Relaxed structures: amorphous Ge25Ga20As6Se49

A learned potential made each cell by melting and quenching, and DFT then relaxed it at 0 K.

A cell of the glass, with its volume free (6 As, 20 Ga, 25 Ge and 49 Se atoms), relaxed in r2SCAN+rVV10:
100
Lattice="13.703 0 0 0 13.703 0 0 0 13.703" pbc="T T T"
Ga 10.095 5.143 0.034
Se 0.536 11.084 -0.001
Se 9.163 2.886 0.133
Ga 4.881 11.405 0.53
Ge 4.245 8.155 0.564
Ge 5.498 0.064 0.779
Se 7.105 10.266 0.933
Ga 0.585 1.897 1.021
As 5.817 3.316 1.007
Se 1.711 7.29 0.99
Se 8.301 6.515 1.066
Ge 10.872 13.484 1.137
Se 7.852 0.148 1.336
Ge 3.578 4.314 1.348
Ga 0.263 9.197 1.331
Se 11.569 8.443 1.409
Se 11.598 5.017 1.919
Se 13.273 13.657 2.053
Ge 10.545 2.635 2.324
Ge 11.43 10.806 2.492
Se 1.548 3.53 2.577
Se 4.025 10.534 2.695
Ge 7.506 11.943 2.656
As 4.248 0.65 2.826
Se 4.231 5.997 2.928
Ga 9.534 5.572 3.102
Se 0.941 9.336 3.683
Ge 5.321 12.292 3.74
Ge 1.805 11.821 3.783
Ge 9.483 11.367 3.932
Se 8.961 3.47 3.973
Se 5.823 1.927 4.169
Ga 12.365 0.293 4.291
Ge 6.082 5.054 4.35
Se 10.313 7.402 4.473
Se 10.004 13.66 4.524
Ge 12.64 10.295 4.672
Ga 1.465 2.78 5
Se 6.391 7.656 5.169
Se 12.742 2.495 5.268
Ge 12.729 6.662 5.395
Se 2.411 0.689 5.551
Se 13.469 12.312 5.653
Ga 8.6 8.212 5.919
Ga 4.755 0.843 6.049
Se 8.661 10.58 6.01
Ge 3.088 11.295 5.991
Se 3.232 8.751 6.097
As 5.401 12.148 6.189
Se 2.215 4.801 6.283
Ge 4.692 4.555 6.593
Se 12.675 8.928 6.736
Se 8.197 4.323 7.108
Ga 5.369 8.325 7.309
Se 12.135 5.505 7.401
Se 8.144 0.348 7.507
Ge 12.441 1.088 7.636
Ga 1.282 9.031 7.592
Se 4.952 2.451 7.99
Se 1.123 1.774 8.307
Ge 7.41 2.4 8.263
Se 9.153 7.513 8.251
Se 2.162 11.214 8.318
Ga 0.571 5.04 8.395
Se 5.113 6.158 8.554
Ge 7.557 5.798 8.869
Se 6.127 9.937 8.899
Se 10.148 11.189 8.913
Se 11.321 2.863 8.985
Se 1.669 7.299 9.211
Ga 8.401 9.501 9.515
Ga 1.444 13.363 9.473
Ga 8.896 13.155 9.667
Ge 0.3 3.247 10.199
Se 3.662 13.457 10.404
Ge 10.369 1.299 10.513
Se 7.988 2.592 10.602
Se 13.029 13.291 10.641
Se 12.265 8.861 10.845
Ga 11.715 11.317 10.789
Se 2.937 3.56 10.864
Se 7.064 12.521 11.08
Ge 8.092 5.007 11.228
Se 10.422 5.562 11.422
Ge 0.954 8.306 11.352
Ge 1.857 10.68 11.681
Se 8.583 8.821 11.862
Ge 3.472 1.518 11.981
Se 4.766 6.555 12.349
Se 4.155 9.991 12.436
Ga 8.271 11.21 12.646
As 5.741 1.762 12.798
Ga 2.811 5.083 12.763
As 0.654 6.289 12.766
Ge 11.06 1.535 12.939
Ga 10.899 9.256 12.882
As 10.629 11.671 12.975
Se 12.891 3.054 13.173
Ga 6.601 5.235 13.399
Se 2.117 0.467 13.582

A cell of the glass, with its volume free (6 As, 20 Ga, 25 Ge and 49 Se atoms), relaxed in r2SCAN+rVV10:
100
Lattice="13.7804 0 0 0 13.7804 0 0 0 13.7804" pbc="T T T"
Ga 13.759 1.853 0.056
Ge 9.767 6.708 0.232
Se 6.23 0.522 0.423
Ge 8.402 10.827 0.594
Se 0.105 13.281 0.604
Ga 2.657 9.837 0.687
Ge 0.053 7.594 0.887
As 10.966 10.54 0.992
Ge 8.455 0.329 1.156
Ge 7.527 7.211 1.187
Se 12.673 3.409 1.494
Ge 11.572 12.896 1.482
Ga 6.825 3.552 1.74
Ga 2.773 3.323 2.011
Se 2.517 5.681 2.124
Se 11.207 6.868 2.178
Se 0.744 10.034 2.224
Se 4.218 8.96 2.302
Se 3.631 13.067 2.257
Se 8.907 2.341 2.398
As 7.906 9.176 2.498
Se 8.533 12.356 2.648
Ga 1.376 13.554 2.715
Se 7.648 5.543 2.938
Ge 10.354 9.07 2.855
Se 4.963 2.778 3.068
Ge 12.027 0.182 3.71
Se 1.525 2.056 3.731
As 12.914 2.558 3.683
Ge 5.262 5.264 3.936
Ge 2.555 9.786 3.874
Ge 3.744 11.891 4.298
Se 5.923 10.948 4.513
Se 0.053 12.669 4.474
Se 11.479 9.878 4.798
Ge 8.791 1.75 4.941
As 10.298 13.548 5.357
Se 6.63 0.957 5.621
Se 3.945 7.075 5.818
Se 11.052 5.007 5.9
Se 8.275 8.027 5.944
Ge 8.978 3.926 6.074
Se 3.153 13.336 6.075
As 6.694 4.905 6.153
Ge 2.248 8.831 6.238
Ga 9.821 9.695 6.513
Se 3.551 2.965 6.833
Ge 6.263 10.883 6.841
Se 0.628 5.433 6.875
Ge 5.925 2.785 7.054
Ge 13.751 7.948 7.088
Ga 3.02 5.279 7.267
Se 8.526 11.676 7.401
Ga 11.769 13.645 7.488
Se 13.305 1.89 7.601
Ga 5.697 6.766 7.716
Se 13.292 11.543 7.672
Ge 4.405 12.218 7.739
Ga 11.492 3.544 7.78
Se 9.379 2.414 7.929
Ge 7.019 8.749 7.864
As 3.088 10.168 8.177
Se 10.595 9.058 8.784
Ga 0.233 5.588 9.322
Ga 6.859 2.857 9.35
Se 4.047 6.083 9.358
Ge 8.394 10.141 9.541
Ga 11.66 11.107 9.499
Se 11.618 5.172 9.592
Se 0.642 7.952 9.572
Se 10.661 13.264 9.56
Ge 1.084 11.14 9.664
Ga 4.152 13.561 9.781
Ga 0.474 1.79 9.876
Se 7.572 5.127 9.877
Se 1.782 3.839 10.095
Ge 3.307 8.465 10.195
Se 1.741 13.572 10.439
Se 4.788 1.96 10.661
Se 6.015 12.216 10.884
Se 8.415 1.72 11.032
Se 12.556 1.812 11.662
Se 5.903 8.505 11.667
Se 12.626 11.094 11.731
Ga 11.933 4.161 11.776
Ga 6.446 0.619 11.858
Ga 8.064 4.001 11.875
Se 10.397 8.055 12.179
Ga 1.947 4.475 12.488
Se 13.568 5.582 12.699
Se 3.159 11.386 12.754
Se 1.962 8.031 12.956
Ge 5.544 10.801 13.006
Ge 12.318 9.173 13.165
Se 6.128 4.212 13.3
Se 10.003 4.321 13.302
Ga 5.649 6.876 13.417
Se 10.273 0.12 13.455
Se 2.381 2.303 13.583
Ge 3.31 6.166 13.674

A cell of the glass, with its volume free (6 As, 20 Ga, 25 Ge and 49 Se atoms), relaxed in r2SCAN+rVV10:
100
Lattice="13.7107 0 0 0 13.7107 0 0 0 13.7107" pbc="T T T"
Ga 2.015 4.361 0.133
Se 12.056 13.289 0.13
Ga 2.258 8.11 0.203
Se 0.453 6.326 0.38
Ga 7.622 3.491 0.575
Se 5.149 10.766 0.56
Se 8.6 9.322 0.735
Se 8.278 13.359 0.817
Ge 6.358 1.319 0.852
Ge 11.117 10.272 0.949
Ge 10.888 4.227 1.031
Ge 2.86 1.371 1.086
Se 4.111 6.922 1.202
Ge 12.83 2.86 1.622
Se 3.534 3.64 1.758
Se 11.287 7.916 1.907
Se 1.439 9.627 1.854
Ga 6.157 8.529 2.022
Ge 12.838 0.489 2.19
Se 7.62 5.118 2.29
Ga 13.658 7.87 2.335
Se 4.982 0.508 2.656
As 1.447 0.277 3.049
Ge 8.863 11.982 3.028
Ge 9.849 4.801 3.231
Se 0.202 3.942 3.457
Se 12.549 11.067 3.506
As 11.147 13.048 3.655
Ge 3.135 12.001 3.875
Se 10.133 2.416 4.047
Se 5.931 9.966 4.545
Ge 1.202 2.107 4.646
Se 0.169 7.051 4.553
Se 7.766 13.537 4.642
Ga 4.87 1.658 4.844
Ge 11.892 5.338 5.157
Se 3.168 3.216 5.323
Se 3.733 6.604 5.408
Se 9.671 9.773 5.428
Se 6.644 3.248 5.469
Se 7.672 6.653 5.486
Se 2.107 10.279 5.642
Ga 6.25 11.996 5.733
Ga 4.183 8.974 5.833
Ge 11.966 10.47 5.801
Se 4.175 13.294 5.967
Ga 5.763 5.441 6.239
Ga 0.135 8.847 6.234
Ge 11.071 12.776 6.159
Ge 10.62 3.148 6.291
As 0.765 1.195 6.868
As 12.103 1.095 7.006
Se 11.095 7.017 6.988
Ge 8.831 13.656 7.016
Se 0.156 4.94 7.117
Ge 8.232 2.7 7.398
Ge 8.818 6.543 7.514
Ga 8.972 10.011 7.711
Ga 3.287 6.834 7.929
Se 7.346 11.847 7.94
Ge 0.846 7.155 7.997
Se 4.41 9.013 8.255
Ge 3.086 11.29 8.314
Ge 1.237 3.09 8.596
Ge 11.779 5.127 8.706
Se 5.182 5.388 8.658
As 4.657 2.911 8.916
Se 8.613 4.672 8.925
Se 7.95 8.235 8.881
Se 0.722 10.873 8.957
Se 6.766 1.807 9.173
Se 11.017 10.503 9.15
Ge 12.154 0.703 9.417
Se 9.878 0.285 10.006
Se 12.952 2.835 10.131
Se 13.386 6.925 10.107
Se 2.099 0.601 10.305
Ge 0.216 12.792 10.282
Se 4.619 11.607 10.527
Ga 11.808 8.732 10.65
Se 8.017 10.97 11.277
Ge 10.395 11.905 11.258
Ga 4.738 3.092 11.439
Se 6.015 7.951 11.537
Se 10.179 7.121 11.611
Se 3.055 4.952 11.707
Se 2.469 8.707 11.673
Ge 3.436 13.17 11.925
Ga 8.306 8.651 12.126
Ga 4.512 9.799 12.134
As 5.394 0.868 12.315
Se 6.628 4.488 12.261
Ga 13.685 12.01 12.591
Se 12.788 9.683 12.681
Ga 4.939 6.128 12.822
Se 0.575 2.483 13.445
Se 9.714 2.726 13.382
Ga 7.388 11.306 13.644
Se 2.144 12.087 13.595
Ga 11.484 6.375 13.702

A cell of the glass, with its volume free (6 As, 20 Ga, 25 Ge and 49 Se atoms), relaxed in r2SCAN+rVV10:
100
Lattice="13.7732 0 0 0 13.7732 0 0 0 13.7732" pbc="T T T"
Se 6.38 9.943 0.19
Se 3.021 8.432 0.251
Se 9.601 12.285 0.261
Se 6.489 6.093 0.459
Ge 6.874 12.296 0.544
Ge 0.503 10.88 0.784
Se 0.876 2.419 1.093
Se 0.159 5.992 1.106
Se 3.35 13.567 1.123
Ga 10.491 10.214 1.159
Se 6.08 2.473 1.472
Ga 11.781 6.849 1.478
As 9.799 5.378 1.811
As 11 3.25 1.972
Ge 12.456 13.327 2.137
Ge 13.337 4.021 2.202
Ga 5.859 4.707 2.401
Se 8.898 8.915 2.373
Ge 2.356 11.678 2.354
Se 12.477 10.835 2.459
Ga 1.924 1.112 2.727
Se 3.536 5.432 2.736
Ga 4.956 0.751 2.782
Se 5.416 8.913 3.15
Se 11.966 7.815 3.766
Ge 4.351 10.948 3.759
Se 9.698 12.294 3.847
Se 0.804 13.03 3.755
Se 6.019 12.698 3.866
Ge 9.757 6.502 4.091
Ga 3.917 7.381 4.144
Se 1.693 8.421 4.23
Se 6.923 5.668 4.345
Ge 10.466 2.554 4.363
Ge 8.414 10.265 4.374
Se 3.421 1.78 4.497
Se 0.257 4.236 4.498
Ga 2.783 4.163 4.692
Se 8.231 1.846 4.774
Ga 0.05 6.693 4.75
Se 11.908 0.998 5.608
Se 10.495 4.636 5.645
Ga 8.051 4.037 5.675
Ga 10.965 12.369 5.808
Ge 9.744 8.448 5.866
Se 3.866 10.949 6.002
Se 12.857 10.963 6.248
Se 4.317 7.022 6.534
Ga 2.685 8.955 6.477
Ge 2.743 5.104 6.993
Se 13.659 6.739 7.137
Se 7.815 8.217 7.473
Ge 11.535 7.735 7.657
Se 2.555 13.47 7.657
Se 3.988 3.214 7.927
Se 7.476 4.15 8.022
Se 9.825 12.063 8.033
Ge 11.741 1.255 8.195
Se 13.624 2.962 8.19
As 1.461 9.441 8.488
Ga 12.031 11.032 8.466
Se 5.897 11.628 8.485
Ga 2.093 1.797 8.561
Ga 7.988 10.45 8.703
Se 10.78 5.697 8.784
Ga 8.418 6.249 8.842
Ge 9.436 2.628 8.852
Se 7.745 0.986 9.234
Ga 1.936 11.75 9.174
Ge 1.417 5.836 9.283
Se 11.709 9.001 9.668
Se 13.393 12.594 9.801
As 2.763 7.972 9.942
Ga 13.582 3.091 10.65
Ge 3.259 4.312 10.674
As 5.27 7.492 10.669
Ge 5.333 11.695 10.804
Se 8.52 9.821 10.95
Se 2.037 2.073 11.025
Ge 10.176 3.492 11.106
Se 5.455 3.189 11.189
Se 8.01 6.456 11.192
Ge 11.026 5.896 11.339
Se 13.5 5.347 11.381
Se 2.915 11.577 11.435
Ge 8.179 0.513 11.515
Se 11.793 1.728 11.457
Ge 9.785 12.236 11.556
Ge 6.203 9.615 11.652
Ge 12.371 11.879 11.929
Ga 2.101 9.09 11.961
Ga 7.047 4.583 12.348
As 5.955 13.524 12.273
Ge 13.473 9.666 12.497
Se 8.662 2.834 12.885
Ga 4.443 6.808 12.975
Se 2.985 4.83 13.16
Ge 4.111 2.531 13.28
Se 11.449 8.524 13.411
Se 13.771 13.127 13.643

A cell of the glass, with its volume free (6 As, 20 Ga, 25 Ge and 49 Se atoms), relaxed in r2SCAN+rVV10:
100
Lattice="13.8934 0 0 0 13.8934 0 0 0 13.8934" pbc="T T T"
Se 2.536 8.19 0.116
Ge 9.99 9.774 0.348
Ga 4.325 2.577 0.544
Se 6.653 2.337 0.593
Se 8.964 6.079 0.563
Ge 0.537 1.27 0.654
Ge 11.709 2.878 0.666
Ga 11.299 6.476 0.835
As 8.761 11.79 0.974
Se 2.786 0.887 1.512
Se 0.755 11.406 1.514
Se 3.731 4.708 1.582
Ge 0.473 5.099 1.945
Se 11.546 13.119 1.867
As 11.457 8.682 2.011
Ge 2.781 9.983 1.97
Se 5.372 12.533 1.965
As 12.751 1.198 2.404
Se 11.844 4.715 2.393
Se 6.507 8.603 2.369
Ge 7.102 10.954 2.511
Ga 13.372 10.031 2.939
Ga 2.863 2.917 3.089
Se 1.322 8.564 3.66
Se 0.805 3.628 3.876
Ge 10.038 8.115 3.943
Ge 7.657 7.146 4.02
Se 4.742 1.797 4.064
Ge 7.886 11.151 4.839
Se 12.318 11.363 4.777
Se 4.953 5.571 4.941
Se 8.145 3.125 5.002
Se 11.592 6.742 5.145
Se 4.55 9.987 5.135
Ge 10.191 10.211 5.176
Se 2.347 12.529 5.187
Ge 5.735 3.391 5.475
Ga 1.999 10.021 5.466
Ge 6.804 9.044 5.629
Se 10.358 0.045 5.758
As 6.783 12.915 6.109
Ga 8.27 0.984 6.329
Se 0.218 1.392 6.331
Ga 4.439 12.106 6.319
Ge 0.571 12.895 6.95
Ga 11.798 1.283 7.128
Ga 3.977 5.751 7.056
Se 11.383 3.689 7.239
Ga 8.943 3.886 7.252
Se 1.613 5.044 7.309
Ga 10.908 7.294 7.343
Ge 12.718 11.049 7.326
Se 0.793 9.595 7.44
Se 10.361 9.651 7.492
Se 8.536 6.201 7.618
Ga 5.465 2.759 7.825
Se 3.557 1.287 7.9
Ga 1.554 2.7 7.929
Se 7.112 9.372 8.007
Se 3.532 7.792 8.279
Ga 6.883 11.801 8.351
Se 7.78 2.085 8.532
Se 4.449 11.772 8.765
Se 12.501 6.789 9.023
Se 4.946 4.733 9.058
Se 8.91 12.353 9.443
Se 1.156 12.802 9.363
Se 11.509 0.724 9.503
Ga 5.692 7.932 9.453
Ga 11.843 3.189 9.602
Ge 2.499 5.847 9.611
Ge 7.497 6.281 9.954
Se 0.434 3.003 10.099
Ge 3.542 13.703 10.2
Ga 13.757 0.641 10.402
Ga 11.178 6.394 10.946
Se 9.25 7.92 10.904
Se 0.856 9.441 11.046
Se 10.468 4.1 11.248
Se 5.191 9.529 11.166
As 6.019 0.187 11.502
Ge 8.242 13.097 11.571
Ge 7.653 4.703 12.035
Ge 6.232 2.557 12.105
Se 3.717 2.833 12.093
Ga 2.931 9.687 12.127
Se 5.434 6.019 12.44
Se 11.352 10.72 12.493
Se 9.819 0.639 12.586
Se 13.856 13.625 12.686
Se 12.737 6.642 12.804
Se 3.249 12.038 12.784
As 7.492 11.151 12.879
Ge 3.076 5.231 12.994
Ge 8.39 8.081 13.255
Ge 13.886 9.037 13.328
Ge 5.81 8.337 13.408
Ge 5.507 12.511 13.427
Ga 11.494 12.976 13.382
Se 0.274 3.466 13.699

A cell of the glass, with its volume free (6 As, 20 Ga, 25 Ge and 49 Se atoms), relaxed in r2SCAN+rVV10:
100
Lattice="13.7576 0 0 0 13.7576 0 0 0 13.7576" pbc="T T T"
Ga 5.986 4.08 0.13
Se 8.372 3.855 0.174
Ga 12.196 6.851 0.282
Se 7.202 9.55 0.262
Ge 13.568 12.037 0.352
Se 12.717 4.522 0.775
Ge 1.711 13.483 0.856
Se 5.455 6.348 0.952
Ga 12.362 2.052 1.114
Ge 9.049 1.072 1.33
Se 1.005 1.936 1.265
Ge 5.432 13.547 1.291
Se 3.134 9.011 1.549
Se 4.938 2.465 1.58
Ge 5.311 10.691 1.596
Se 9.927 12.385 1.728
Se 13.314 8.101 1.966
Ge 11.254 9.692 2.437
Ge 10.559 4.491 2.52
Ga 3.68 6.87 2.599
Ge 8.159 8.956 2.61
As 13.283 11.204 2.718
Se 1.874 5.225 2.841
Se 2.848 12.685 2.889
Ga 1.859 10.446 3.037
Se 11.075 2.084 3.115
Ge 6.819 6.69 3.082
Se 7.177 0.329 3.584
Ga 6.167 2.543 3.677
Se 6.42 10.243 3.704
Ga 0.013 6.603 3.782
Se 7.718 4.421 3.946
Ge 1.278 0.638 4.242
Ge 9.887 7.341 4.191
As 12.738 13.121 4.206
Se 11.87 5.422 4.647
Se 4.959 6.899 4.579
Se 11.136 9.354 4.827
Se 4.156 2.642 5.066
Ga 2.586 4.512 5.059
Se 2.373 9.764 5.344
Se 0.77 3.05 5.74
Ge 0.969 7.707 5.758
Ge 7.284 13.16 5.922
Se 8.284 7.524 6.024
Se 5.19 12.112 6.23
As 12.522 11.776 6.312
Ga 7.769 5.235 6.369
Ge 9.598 12.053 6.431
Se 2.199 13.471 6.399
Se 7.111 1.729 6.728
Ge 12.264 3.958 6.815
Se 2.597 6.238 6.756
Ge 1.141 11.326 6.849
Ga 5.007 2.741 7.345
Se 9.61 4.278 7.519
Se 13.313 8.274 7.548
Ga 1.563 1.774 7.691
Se 5.799 4.992 7.883
Se 9.283 10.321 8.173
As 9.936 0.056 8.31
Ge 12.357 13.471 8.307
Ga 8.789 2.24 8.42
Ge 13.014 5.977 8.407
Se 5.552 9.041 8.483
Ga 5.225 11.485 8.496
Se 13.254 1.855 8.9
Ge 1.494 4.818 8.926
Se 3.541 1.99 9.001
Ge 1.715 10.182 8.988
As 10.925 6.737 9.503
Se 3.042 12.202 9.593
Ga 3.489 8.626 9.712
Ga 8.984 12.081 9.736
Se 3.261 6.26 10.073
Ga 6.594 4.393 10.214
Se 6.598 12.319 10.294
Ge 13.429 10.219 10.406
Se 13.062 12.613 10.438
Se 7.729 2.337 10.501
Ge 6.681 9.661 10.727
As 10.863 4.61 10.755
Se 7.511 6.467 11.022
Ge 11.679 8.47 11.277
Se 1.234 3.597 11.455
Se 4.794 3.678 11.847
Ga 13.002 4.801 11.91
Se 4.37 9.405 11.94
Se 9.949 11.313 11.947
Ga 3.095 11.464 11.897
Se 13.677 7.147 12.156
Ge 2.857 5.319 12.396
Ge 9.22 5.478 12.355
Se 0.948 10.396 12.683
Se 10.959 1.338 13.046
Se 3.473 13.582 13.006
Se 7.21 13.727 13.31
Ga 11.297 12.751 13.394
Se 9.899 7.338 13.732
Ga 8.339 11.67 13.752
